Relaxed structures: I41/amd TiO2(101) on Ima2 Ca2Al2O5(010)

4 cells of TiO2(101) on 1 of Ca2Al2O5(010), with [1-1-1] along [001]; the film is strained by +1.3% and −4.6% in the plane and +1.8% along its normal. The learned potential PET-MAD placed the film on the substrate, for up to three pairs of terminations. DFT then relaxed up to 6 Å on each side of the interface, with the rest of the substrate held and the rest of the film rigid, and the same atoms of each slab alone.

The interface (28 Al, 28 Ca, 166 O and 48 Ti atoms), relaxed in r2SCAN+rVV10:
270
Lattice="5.2142 0 0 0 14.3772 0 0 0 53.76" pbc="T T F"
O 1.18 7.242 7.109
O 1.181 14.325 7.111
O 0.648 10.782 7.456
O 2.862 5.177 7.847
O 2.862 2.013 7.854
Al 2.284 10.78 7.884
Ca 5.212 1.569 7.982
Ca 5.211 5.621 7.97
Ca 5.213 8.822 8.196
Ca 5.213 12.743 8.195
Al 2.467 0.213 8.274
Al 2.467 6.979 8.273
O 2.881 9.244 8.379
O 2.881 12.314 8.382
Al 2.478 3.597 8.508
O 0.705 3.598 8.857
O 3.99 0.144 9.375
O 3.99 7.039 9.377
O 1.393 0.234 9.683
O 1.393 6.954 9.682
O 3.278 3.597 10.101
Al 5.033 3.596 10.435
O 0.16 9.209 10.544
O 0.159 12.358 10.544
Ca 2.641 8.728 10.694
Ca 2.642 12.837 10.692
Al 0.059 7.196 10.87
Al 0.059 14.366 10.87
Ca 2.648 1.59 11.035
Ca 2.646 5.601 11.036
O 0.1 2.046 11.181
O 0.103 5.143 11.185
Al 5.027 10.783 11.241
O 3.263 10.783 11.586
O 3.935 7.336 12.155
O 3.934 14.229 12.155
O 1.328 7.34 12.271
O 1.328 14.226 12.271
O 0.645 10.783 12.825
Al 2.401 10.783 13.157
O 2.733 2.027 13.263
O 2.733 5.162 13.263
Ca 0.016 1.544 13.43
Ca 0.016 5.645 13.43
Al 2.657 0 13.558
Al 2.657 7.189 13.558
Ca 0.016 8.732 13.686
Ca 0.016 12.834 13.686
O 2.733 9.216 13.854
O 2.733 12.35 13.854
Al 2.401 3.594 13.959
O 0.645 3.594 14.291
O 1.347 0.146 14.893
O 3.955 0.146 14.919
O 1.347 7.043 14.893
O 3.955 7.043 14.919
O 3.252 3.594 15.521
Al 5.008 3.594 15.852
O 0.126 9.216 15.958
O 0.126 12.35 15.958
Ca 2.623 8.732 16.125
Ca 2.623 12.834 16.125
Al 0.05 0 16.254
Al 0.05 7.189 16.254
Ca 2.623 1.544 16.382
Ca 2.623 5.645 16.382
O 0.126 2.027 16.549
O 0.126 5.162 16.549
Al 5.008 10.783 16.655
O 3.252 10.783 16.986
O 1.347 7.335 17.614
O 3.955 7.335 17.589
O 1.347 14.231 17.614
O 3.955 14.231 17.589
O 0.645 10.783 18.216
Al 2.401 10.783 18.548
O 2.733 2.027 18.654
O 2.733 5.162 18.654
Ca 0.016 1.544 18.821
Ca 0.016 5.645 18.821
Al 2.657 0 18.949
Al 2.657 7.189 18.949
Ca 0.016 8.732 19.078
Ca 0.016 12.834 19.078
O 2.733 9.216 19.245
O 2.733 12.35 19.245
Al 2.401 3.594 19.351
O 0.645 3.594 19.682
O 1.324 7.041 20.247
O 3.974 0.136 20.281
O 3.938 7.046 20.349
O 1.369 0.147 20.352
O 3.272 3.585 20.894
Al 5.017 3.563 21.267
O 0.114 9.274 21.303
O 0.195 12.371 21.345
Ca 2.598 12.829 21.432
Ca 2.651 8.778 21.475
Al 0.059 7.27 21.632
Al 0.024 14.352 21.677
Ca 2.617 5.609 21.798
Ca 2.609 1.582 21.856
O 0.135 1.973 21.959
O 0.153 5.093 22.032
Al 5.024 10.824 22.068
O 3.251 10.853 22.328
O 1.391 7.372 22.837
O 3.876 14.156 22.879
O 4.043 7.388 23.046
O 1.277 14.217 23.362
O 0.658 10.794 23.634
O 2.898 2.528 23.858
Al 2.423 10.739 23.89
Al 2.574 7.353 24.139
Ca 5.096 1.804 24.246
O 2.767 5.422 24.196
Ca 5.182 5.762 24.258
Al 2.79 13.964 24.265
O 2.847 9.176 24.458
Al 2.378 3.831 24.836
Ca 5.095 8.942 24.827
O 2.804 12.208 24.773
Ca 0.108 12.599 25.016
O 0.596 3.852 25.232
O 3.943 0.237 25.455
O 1.318 7.344 25.451
O 3.81 6.964 26.408
O 4.946 10.559 26.459
O 1.12 14.04 26.49
O 2.612 3.416 26.551
Ti 2.147 7.476 27.09
Ti 4.667 0.339 27.186
O 5.04 2.203 27.216
Ti 0.812 3.912 27.194
O 2.375 9.454 27.217
O 1.174 5.768 27.405
Ti 3.421 11.104 27.383
O 3.768 12.955 27.418
O 4.382 4.539 28.03
O 0.414 8.157 27.999
O 1.653 11.744 27.967
O 3.019 0.949 28.071
Ti 4.693 6.435 28.13
Ti 0.774 9.984 28.149
Ti 2.032 13.634 28.131
Ti 3.402 2.822 28.177
O 3.009 7.116 28.845
O 1.686 3.425 28.856
O 4.238 10.653 28.911
O 0.384 14.334 28.884
O 5.035 6.336 30.046
O 1.115 9.938 30.035
O 3.757 2.764 30.064
O 2.4 13.465 30.061
Ti 3.352 7.016 30.714
Ti 0.752 14.213 30.742
Ti 2.046 3.426 30.752
Ti 4.657 10.617 30.814
O 1.109 1.71 30.927
O 2.399 5.308 30.876
O 3.703 8.905 30.914
O 5.002 12.486 30.897
O 4.282 0.433 31.577
O 0.391 4.029 31.589
O 1.682 7.627 31.58
O 2.987 11.207 31.61
Ti 4.65 2.312 31.736
Ti 0.739 5.906 31.736
Ti 2.043 9.5 31.736
Ti 3.346 13.095 31.736
O 2.965 3.018 32.417
O 4.268 6.612 32.417
O 0.358 10.207 32.417
O 1.661 13.801 32.417
O 4.976 2.223 33.629
O 1.065 5.817 33.629
O 2.369 9.411 33.629
O 3.672 13.006 33.629
Ti 3.288 2.932 34.305
Ti 4.592 6.527 34.305
Ti 0.681 10.121 34.305
Ti 1.984 13.715 34.305
O 2.341 1.223 34.469
O 3.644 4.818 34.469
O 4.948 8.412 34.469
O 1.037 12.006 34.469
O 1.631 3.528 35.159
O 2.935 7.122 35.159
O 4.238 10.716 35.159
O 0.328 14.311 35.159
Ti 0.682 1.821 35.318
Ti 1.986 5.415 35.318
Ti 3.289 9.009 35.318
Ti 4.593 12.604 35.318
O 4.211 2.527 35.999
O 0.301 6.122 35.999
O 1.604 9.716 35.999
O 2.908 13.31 35.999
O 1.008 1.732 37.211
O 2.312 5.326 37.211
O 3.615 8.92 37.211
O 4.919 12.515 37.211
Ti 4.535 2.441 37.887
Ti 0.624 6.035 37.887
Ti 1.927 9.63 37.887
Ti 3.231 13.224 37.887
O 3.587 0.732 38.051
O 4.891 4.327 38.051
O 0.98 7.921 38.051
O 2.284 11.515 38.051
O 2.878 3.037 38.741
O 4.181 6.631 38.741
O 0.271 10.225 38.741
O 1.574 13.82 38.741
Ti 1.929 1.33 38.9
Ti 3.232 4.924 38.9
Ti 4.536 8.518 38.9
Ti 0.625 12.113 38.9
O 0.244 2.036 39.582
O 1.547 5.63 39.582
O 2.851 9.225 39.582
O 4.154 12.819 39.582
O 2.255 1.241 40.793
O 3.558 4.835 40.793
O 4.862 8.429 40.793
O 0.951 12.024 40.793
Ti 0.567 1.95 41.469
Ti 1.87 5.545 41.469
Ti 3.174 9.139 41.469
Ti 4.478 12.733 41.469
O 4.834 0.241 41.633
O 0.923 3.836 41.633
O 2.227 7.43 41.633
O 3.53 11.024 41.633
O 4.116 2.549 42.291
O 0.205 6.143 42.291
O 1.508 9.738 42.291
O 2.812 13.332 42.291
Ti 3.133 0.845 42.422
Ti 4.436 4.44 42.422
Ti 0.525 8.034 42.422
Ti 1.829 11.628 42.422
O 1.529 1.544 43.168
O 2.833 5.138 43.168
O 4.136 8.733 43.168
O 0.226 12.327 43.168
O 3.608 0.705 44.308
O 4.911 4.299 44.308
O 1.001 7.893 44.308
O 2.304 11.488 44.308
Ti 1.908 1.438 45.187
O 2.265 3.322 45.209
Ti 3.211 5.032 45.187
O 3.568 6.916 45.209
Ti 4.515 8.626 45.187
O 4.872 10.51 45.209
Ti 0.604 12.221 45.187
O 0.961 14.104 45.209
Ti 4.409 0.377 45.863
Ti 0.499 3.971 45.863
Ti 1.802 7.566 45.863
Ti 3.106 11.16 45.863
O 0.266 2.028 46.066
O 1.57 5.622 46.066
O 2.873 9.216 46.066
O 4.177 12.811 46.066
O 2.922 1.009 46.675
O 4.225 4.604 46.675
O 0.315 8.198 46.675
O 1.618 11.792 46.675

The strained slab of I41/amd TiO2(101) alone (96 O and 48 Ti atoms), relaxed in r2SCAN+rVV10:
144
Lattice="5.2142 0 0 0 14.3772 0 0 0 33.6" pbc="T T F"
O 2.301 3.255 6.724
O 3.604 6.851 6.724
O 4.908 10.444 6.724
O 0.997 14.039 6.724
O 4.957 2.236 7.343
O 1.046 5.831 7.343
O 2.35 9.425 7.343
O 3.653 13.019 7.343
Ti 4.734 0.289 7.534
Ti 0.823 3.883 7.534
Ti 2.126 7.478 7.534
Ti 3.431 11.072 7.534
O 2.959 0.944 8.191
Ti 3.321 2.823 8.217
O 4.262 4.538 8.191
Ti 4.624 6.418 8.217
O 0.351 8.132 8.191
Ti 0.714 10.012 8.218
O 1.655 11.726 8.191
Ti 2.017 13.606 8.217
O 1.611 3.555 9.096
O 2.915 7.149 9.096
O 4.218 10.743 9.096
O 0.308 14.337 9.096
O 3.699 2.718 10.23
O 5.002 6.312 10.23
O 1.092 9.907 10.23
O 2.395 13.501 10.23
Ti 2.096 3.41 10.981
Ti 3.4 7.005 10.981
Ti 4.703 10.599 10.981
Ti 0.793 14.193 10.981
O 1.11 1.709 11.1
O 2.414 5.303 11.1
O 3.717 8.897 11.1
O 5.021 12.492 11.1
O 4.298 0.428 11.798
O 0.388 4.022 11.798
O 1.691 7.616 11.798
O 2.995 11.21 11.798
Ti 4.665 2.305 11.926
Ti 0.755 5.899 11.926
Ti 2.058 9.493 11.926
Ti 3.362 13.088 11.926
O 2.98 3.011 12.608
O 4.284 6.606 12.608
O 0.373 10.2 12.608
O 1.677 13.794 12.608
O 4.991 2.216 13.819
O 1.08 5.81 13.819
O 2.384 9.405 13.819
O 3.687 12.999 13.819
Ti 3.303 2.925 14.495
Ti 4.607 6.52 14.495
Ti 0.696 10.114 14.495
Ti 2 13.708 14.495
O 2.356 1.216 14.659
O 3.66 4.811 14.659
O 4.963 8.405 14.659
O 1.053 11.999 14.659
O 1.646 3.521 15.349
O 2.95 7.115 15.349
O 4.254 10.709 15.349
O 0.343 14.304 15.349
Ti 0.698 1.814 15.508
Ti 2.001 5.408 15.508
Ti 3.305 9.002 15.508
Ti 4.608 12.597 15.508
O 4.227 2.52 16.19
O 0.316 6.115 16.19
O 1.619 9.709 16.19
O 2.923 13.303 16.19
O 1.023 1.725 17.401
O 2.327 5.319 17.401
O 3.63 8.914 17.401
O 4.934 12.508 17.401
Ti 4.55 2.434 18.078
Ti 0.639 6.029 18.078
Ti 1.943 9.623 18.078
Ti 3.246 13.217 18.078
O 3.603 0.725 18.241
O 4.906 4.32 18.241
O 0.996 7.914 18.241
O 2.299 11.508 18.241
O 2.893 3.03 18.931
O 4.197 6.624 18.931
O 0.286 10.218 18.931
O 1.589 13.813 18.931
Ti 1.944 1.323 19.09
Ti 3.248 4.917 19.09
Ti 4.551 8.511 19.09
Ti 0.64 12.106 19.09
O 0.259 2.029 19.772
O 1.562 5.624 19.772
O 2.866 9.218 19.772
O 4.17 12.812 19.772
O 2.27 1.234 20.983
O 3.573 4.828 20.983
O 4.877 8.422 20.983
O 0.966 12.017 20.983
Ti 0.582 1.943 21.66
Ti 1.886 5.538 21.66
Ti 3.189 9.132 21.66
Ti 4.493 12.726 21.66
O 4.849 0.234 21.823
O 0.939 3.829 21.823
O 2.242 7.423 21.823
O 3.546 11.017 21.823
O 4.131 2.542 22.481
O 0.22 6.136 22.481
O 1.524 9.731 22.481
O 2.827 13.325 22.481
Ti 3.148 0.838 22.612
Ti 4.451 4.433 22.612
Ti 0.541 8.027 22.612
Ti 1.844 11.621 22.612
O 1.545 1.537 23.358
O 2.848 5.131 23.358
O 4.152 8.726 23.358
O 0.241 12.32 23.358
O 3.623 0.698 24.498
O 4.927 4.292 24.498
O 1.016 7.886 24.498
O 2.32 11.481 24.498
Ti 1.923 1.431 25.377
O 2.28 3.315 25.399
Ti 3.227 5.025 25.377
O 3.583 6.909 25.399
Ti 4.53 8.62 25.377
O 4.887 10.503 25.399
Ti 0.619 12.214 25.377
O 0.977 14.098 25.399
Ti 4.425 0.37 26.053
Ti 0.514 3.965 26.053
Ti 1.817 7.559 26.053
Ti 3.121 11.153 26.053
O 0.282 2.021 26.256
O 1.585 5.615 26.256
O 2.889 9.21 26.256
O 4.192 12.804 26.256
O 2.937 1.002 26.865
O 4.241 4.597 26.865
O 0.33 8.191 26.865
O 1.633 11.785 26.865
